Relaxed crystal structures

CoI2 (P-3m1), relaxed in r2SCAN+rVV10:
{"group": "P-3m1", "cell": {"a": 4.013, "c": 6.58}, "sites": [["Co", "1a", 0, 0, 0], ["I", "2d", "1/3", "2/3", 0.2339]]}

FeCl2 (P-3m1), relaxed in r2SCAN+rVV10:
{"group": "P-3m1", "cell": {"a": 3.541, "c": 5.815}, "sites": [["Fe", "1a", 0, 0, 0], ["Cl", "2d", "1/3", "2/3", 0.2375]]}
